Relaxed structures from a DFT study of the gas-phase reaction Ru(tmm)(CO)2 + SiH(OSiH3)3 → RuH(Si(OSiH3)3)(tmm)(CO)2; second reactant: a molecular model of a hydride, surface modeled: silica, tmm: trimethylenemethane

They can include metastable forms and fragments. Learned potentials proposed many of the starting structures.

The reactants' complex (6 C, 16 H, 5 O, 1 Ru and 4 Si atoms, singlet), relaxed in ωB97X-D3(BJ):
32
pbc="F F F"
Ru -1.894 0.996 0.773
C -1.774 2.961 -0.222
H -0.768 3.386 -0.247
H -2.578 3.658 0.031
C -2.068 1.855 -1.087
C -0.977 0.919 -1.217
H -1.16 -0.006 -1.771
H 0.034 1.322 -1.323
C -3.345 1.24 -0.873
H -3.581 0.32 -1.415
H -4.2 1.877 -0.63
C -2.27 -0.863 1.045
O -2.554 -1.962 1.158
C -3.046 1.554 2.225
O -3.718 1.906 3.074
Si 3.293 0.229 -1.611
H 2.938 1.667 -1.705
H 4.238 -0.118 -2.701
H 3.93 -0.042 -0.296
O 1.922 -0.663 -1.775
Si 1.163 -1.823 -0.921
H 0.084 -2.37 -1.755
O 2.215 -3.004 -0.534
Si 2.818 -3.534 0.905
H 3.405 -2.402 1.666
H 1.746 -4.166 1.714
H 3.873 -4.532 0.607
O 0.571 -1.217 0.463
Si 0.355 0.231 1.238
H -0.731 1.524 1.804
H 1.401 1.16 0.731
H 0.678 -0.105 2.648
